Relaxed structures from a DFT study of the Σ9 (111)/(-1-15)[1-10] asymmetric tilt grain boundary in rock-salt HfN

They can include metastable forms and reference structures, such as a clean host or a free molecule. Learned potentials proposed many of the starting structures, and made any amorphous part.

One form of the boundary (31 Hf and 31 N atoms), relaxed in r2SCAN:
62
Lattice="3.1999 0 0 1.5999 8.3136 0.0022 0 -2.1463 28.686" pbc="T T T"
N 0.8 4.157 0
N 2.4 6.943 0.022
Hf 0.8 2.291 1.262
Hf 2.4 5.089 1.287
Hf 4 7.854 1.303
N 0.8 0.45 2.65
N 2.4 3.226 2.559
N 4 6.035 2.638
Hf 4 4.163 3.895
Hf 2.4 1.445 3.959
Hf 2.4 6.918 4.075
N 2.4 5.008 4.99
N 0.8 2.381 5.202
N 4 7.891 5.259
Hf 0.8 0.565 6.513
Hf 2.4 3.51 6.499
N 2.4 5.034 7.923
Hf 4 6.45 8.223
N 0.8 -0.281 8.634
Hf 2.4 1.302 9.103
N 0.8 2.793 9.681
Hf 2.4 4.265 9.94
N 4 5.88 10.333
Hf 2.4 7.432 10.797
N 2.4 0.632 11.284
Hf 0.8 2.147 11.776
N 2.4 3.713 12.16
Hf 4 5.256 12.588
N 2.4 6.786 12.991
Hf 2.4 -0.013 13.491
N 0.8 1.534 13.953
Hf 2.4 3.087 14.343
N 4 4.64 14.733
Hf 2.4 6.187 15.196
N 2.4 -0.611 15.695
Hf 0.8 0.919 16.098
N 2.4 2.462 16.527
Hf 4 4.028 16.91
N 2.4 5.543 17.403
Hf 2.4 -1.257 17.89
N 0.8 0.295 18.354
Hf 2.4 1.909 18.747
N 4 3.382 19.006
Hf 2.4 4.873 19.584
N 4 6.456 20.053
Hf 0.8 -0.276 20.464
N 2.4 1.141 20.763
Hf 2.4 2.665 22.187
Hf 4 5.61 22.174
N 0.8 -1.716 23.428
N 4 3.794 23.485
N 2.4 1.167 23.696
Hf 2.4 -0.743 24.611
Hf 2.4 4.73 24.727
Hf 0.8 2.011 24.791
N 0.8 0.14 26.048
N 4 5.725 26.037
N 2.4 2.949 26.128
Hf 0.8 -1.679 27.383
Hf 2.4 1.086 27.399
Hf 4 3.884 27.425
N 2.4 -0.768 28.665

One form of the boundary (70 Hf and 70 N atoms), relaxed in r2SCAN:
140
Lattice="6.3998 0 -0.0014 1.5999 8.3136 -0.0004 -1.5954 -3.6415 32.1094" pbc="T T T"
N 0 0 0
N 3.2 0 0
N 1.598 2.772 -0.002
N 4.79 2.774 -0.002
N 3.203 5.54 0.002
N 6.395 5.541 0.002
Hf 1.601 0.921 1.298
Hf 4.798 0.915 1.276
Hf 3.2 3.693 1.291
Hf 6.402 3.678 1.279
Hf 1.598 6.47 1.269
Hf 4.802 6.479 1.271
N 3.202 1.838 2.632
N 6.398 1.84 2.633
N 1.623 4.63 2.587
N 4.778 4.615 2.599
N 3.201 7.4 2.629
N 6.4 7.399 2.624
Hf 6.4 5.504 3.861
Hf 0.017 0.002 4.023
Hf 3.184 0.002 4.029
Hf 1.608 2.815 3.961
Hf 4.795 2.771 3.96
Hf 3.2 5.587 3.965
N 1.523 6.443 5.068
N 4.878 6.434 5.07
N 1.6 0.961 5.195
N 3.203 3.738 5.203
N 6.399 3.711 5.177
N 4.801 0.886 5.301
Hf 3.186 1.895 6.534
Hf 6.416 1.882 6.529
Hf 1.587 4.741 6.491
Hf 4.816 4.734 6.498
Hf 6.399 7.241 6.633
N 1.606 6.418 7.832
N 4.793 6.411 7.833
Hf 1.601 -0.444 8.137
N 0.039 1.223 8.638
N 3.163 1.217 8.637
Hf 4.801 2.688 9.09
Hf 1.602 2.78 9.095
N 6.397 4.239 9.644
N 3.201 4.258 9.664
Hf 1.57 5.773 9.827
Hf 4.824 5.75 9.826
N 1.601 -1.007 10.295
N 4.797 -1.058 10.486
Hf -0.021 0.521 10.693
Hf 3.222 0.517 10.69
N 1.602 2.037 11.229
N 4.798 2.045 11.24
Hf 3.199 3.58 11.725
Hf 6.4 3.581 11.731
N 1.599 5.138 12.133
N 4.8 5.138 12.132
Hf 6.398 6.649 12.598
Hf 3.199 6.667 12.552
N 0.002 -0.123 12.969
N 3.197 -0.125 12.971
Hf 1.602 1.416 13.429
Hf 4.798 1.398 13.422
N 3.202 2.949 13.889
N 6.398 2.944 13.895
Hf 1.6 4.487 14.336
Hf 4.798 4.481 14.337
N 3.201 6.044 14.705
N 6.398 6.03 14.741
Hf 0 -0.748 15.206
Hf 3.199 -0.75 15.21
N 1.597 0.802 15.59
N 4.801 0.807 15.593
Hf 3.199 2.336 16.055
Hf 6.399 2.336 16.053
N 1.596 3.865 16.516
N 4.8 3.87 16.52
Hf 3.199 5.421 16.899
Hf 6.397 5.42 16.903
N -0.001 -1.358 17.368
N 3.197 -1.372 17.404
Hf 1.599 0.19 17.772
Hf 4.797 0.185 17.773
N 0 1.728 18.214
N 3.195 1.723 18.22
Hf 1.599 3.274 18.687
Hf 4.795 3.256 18.68
N 3.201 4.797 19.138
N 6.395 4.795 19.14
Hf -0.001 -1.978 19.511
Hf 3.198 -1.995 19.557
N 1.597 -0.467 19.977
N 4.798 -0.466 19.976
Hf -0.002 1.091 20.378
Hf 3.199 1.092 20.384
N 1.6 2.627 20.869
N 4.795 2.635 20.88
Hf 3.176 4.155 21.419
Hf 6.418 4.151 21.416
N 1.6 5.73 21.623
N 4.797 5.679 21.814
Hf 1.573 -1.078 22.283
Hf 4.827 -1.101 22.282
N 3.196 0.414 22.445
N 0.001 0.433 22.465
Hf 4.795 1.892 23.014
Hf 1.596 1.984 23.019
N 6.358 3.449 23.471
N 3.234 3.455 23.472
Hf 4.797 5.116 23.972
N 1.604 -1.739 24.276
N 4.792 -1.746 24.277
Hf -0.002 -2.569 25.477
Hf 1.581 -0.062 25.612
Hf 4.81 -0.069 25.618
Hf -0.018 2.789 25.58
Hf 3.212 2.777 25.575
N 1.597 3.785 26.808
N 3.195 0.934 26.906
N -0.002 0.961 26.932
N 4.797 3.711 26.914
N 1.52 -1.762 27.039
N 4.875 -1.771 27.041
Hf 3.197 -0.915 28.144
Hf 1.602 1.9 28.149
Hf 4.79 1.857 28.148
Hf 3.214 4.67 28.08
Hf 6.38 4.67 28.086
Hf -0.002 -0.832 28.248
N -0.002 -2.727 29.485
N 3.197 -2.728 29.481
N 4.774 0.042 29.522
N 1.619 0.057 29.51
N 0 2.832 29.477
N 3.195 2.833 29.477
Hf 1.596 -1.807 30.838
Hf 4.799 -1.798 30.84
Hf -0.005 0.994 30.83
Hf 3.198 0.979 30.818
Hf 1.599 3.757 30.833
Hf 4.796 3.751 30.811

One form of the boundary (28 Hf and 28 N atoms), relaxed in r2SCAN:
56
Lattice="3.1999 0 0 1.5999 8.3136 0.0022 0 -1.7609 26.1739" pbc="T T T"
N 0.8 1.382 0.01
N 2.4 4.157 0
Hf 2.4 2.318 1.33
Hf 4 5.08 1.315
Hf 2.4 7.846 1.312
N 2.4 0.463 2.566
N 0.8 3.234 2.582
N 2.4 6.005 2.552
Hf 0.8 1.402 3.983
Hf 2.4 4.149 4.003
Hf 4 6.912 3.956
N 2.4 5.964 5.26
N 2.4 0.523 5.356
N 0.8 3.226 5.401
Hf 2.4 7.824 6.505
Hf 2.4 2.228 6.676
Hf 4 5.127 6.674
N 0.8 1.326 7.766
N 4 4.751 8.798
Hf 2.4 6.159 9.174
N 2.4 -0.611 9.749
Hf 0.8 0.91 9.834
N 2.4 2.36 10.512
Hf 4 3.921 10.717
N 2.4 5.444 11.303
Hf 4 7.019 11.801
N 0.8 0.264 12.172
Hf 2.4 1.739 12.679
N 4 3.28 13.087
Hf 2.4 4.82 13.495
N 4 6.296 14.002
Hf 0.8 -0.46 14.374
N 2.4 1.116 14.871
Hf 0.8 2.638 15.457
N 2.4 4.2 15.662
Hf 4 5.65 16.341
N 2.4 7.171 16.426
Hf 2.4 0.401 17
N 0.8 1.808 17.376
N 4 5.234 18.408
Hf 0.8 1.432 19.5
Hf 2.4 4.331 19.499
Hf 2.4 -1.264 19.669
N 4 3.333 20.774
N 2.4 6.037 20.818
N 2.4 0.595 20.914
Hf 0.8 -0.353 22.218
Hf 2.4 2.41 22.172
Hf 4 5.158 22.191
N 2.4 0.554 23.623
N 4 3.325 23.592
N 2.4 6.096 23.608
Hf 2.4 4.242 24.844
Hf 2.4 -1.287 24.862
Hf 0.8 1.48 24.859
N 4 5.177 26.164

One form of the boundary (32 Hf and 32 N atoms), relaxed in r2SCAN:
64
Lattice="3.1999 0 0 1.5999 8.3136 -0.0011 1.5999 -1.3449 29.6228" pbc="T T T"
N 0.8 1.393 0.01
N 2.4 4.157 0
Hf 2.4 2.304 1.275
Hf 4 5.081 1.28
Hf 2.4 7.851 1.264
N 2.4 0.473 2.631
N 0.8 3.224 2.62
N 2.4 6.002 2.61
Hf 4 6.917 3.928
Hf 0.8 1.406 3.999
Hf 2.4 4.149 3.966
N 2.4 7.886 5.108
N 4 5.051 5.175
N 2.4 2.3 5.251
Hf 2.4 6.034 6.441
Hf 2.4 0.34 6.604
Hf 4 3.269 6.618
N 2.4 7.814 7.774
N 4 2.969 8.764
Hf 2.4 4.374 9.1
N 4 5.909 9.761
Hf 2.4 7.443 9.779
N 2.4 0.567 10.486
Hf 4 2.136 10.689
N 2.4 3.659 11.28
Hf 4 5.216 11.784
N 2.4 6.752 12.202
Hf 2.4 -0.053 12.649
N 4 1.503 12.986
Hf 2.4 3.011 13.5
N 4 4.552 13.952
Hf 2.4 6.089 14.401
N 4 7.639 14.81
Hf 4 0.876 15.222
N 2.4 2.412 15.671
Hf 4 3.954 16.123
N 2.4 5.461 16.637
Hf 4 7.017 16.973
N 4 0.212 17.421
Hf 2.4 1.749 17.839
N 4 3.306 18.342
Hf 2.4 4.829 18.934
N 4 6.398 19.137
Hf 4 -0.478 19.843
N 2.4 1.056 19.862
Hf 4 2.591 20.523
N 2.4 3.995 20.858
N 4 -0.849 21.849
Hf 2.4 3.696 23.004
Hf 4 6.625 23.019
Hf 4 0.931 23.181
N 2.4 1.914 24.448
N 4 4.665 24.372
N 4 -0.922 24.515
Hf 5.6 5.558 25.623
Hf 2.4 0.048 25.694
Hf 4 2.815 25.657
N 4 0.963 27.012
N 5.6 3.741 27.002
N 4 6.492 26.991
Hf 2.4 1.884 28.343
Hf 4 4.66 28.348
Hf 4 -0.886 28.359
N 5.6 5.572 29.613

One form of the boundary (31 Hf and 31 N atoms), relaxed in r2SCAN:
62
Lattice="3.1999 0 0 1.5999 8.3136 0 0 -3.9429 28.7209" pbc="T T T"
Hf 0.8 1.395 0.021
Hf 2.4 4.157 0
N 2.4 2.307 1.319
N 4 5.072 1.302
N 2.4 7.857 1.311
Hf 0.8 3.209 2.624
Hf 2.4 6.012 2.595
Hf 2.4 0.474 2.65
N 0.8 1.428 3.941
N 2.4 4.097 3.937
N 4 6.938 3.882
Hf 0.8 -0.502 5.169
Hf 4 5.139 5.166
Hf 2.4 2.323 5.339
N 2.4 6.03 6.361
N 4 3.285 6.593
Hf 2.4 4.355 7.743
Hf 0.8 -1.079 8.34
N 4 5.727 8.539
N 2.4 0.337 9.16
Hf 0.8 1.856 9.589
N 2.4 3.438 9.837
Hf 4 4.95 10.49
N 2.4 6.513 10.9
Hf 2.4 -0.305 11.293
N 0.8 1.255 11.678
Hf 2.4 2.817 12.117
N 4 4.332 12.689
Hf 2.4 5.867 13.099
N 2.4 -0.89 13.458
Hf 0.8 0.669 13.901
N 2.4 2.185 14.36
Hf 4 3.701 14.82
N 2.4 5.26 15.263
Hf 2.4 -1.497 15.622
N 0.8 0.039 16.032
Hf 2.4 1.553 16.604
N 4 3.115 17.043
Hf 2.4 4.676 17.428
N 2.4 -2.143 17.82
Hf 0.8 -0.58 18.23
N 2.4 0.932 18.884
Hf 4 2.515 19.132
N 2.4 4.034 19.561
N 0.8 -1.356 20.182
Hf 4 5.449 20.381
Hf 2.4 0.015 20.978
N 0.8 1.086 22.128
N 2.4 -1.659 22.36
Hf 2.4 2.047 23.382
Hf 0.8 -0.768 23.555
Hf 4 4.872 23.552
N 0.8 -2.567 24.839
N 2.4 0.274 24.784
N 4 2.943 24.78
Hf 2.4 -1.642 26.125
Hf 4 1.161 26.097
Hf 2.4 3.896 26.07
N 2.4 -3.487 27.41
N 0.8 -0.701 27.419
N 2.4 2.063 27.402
Hf 4 2.975 28.7
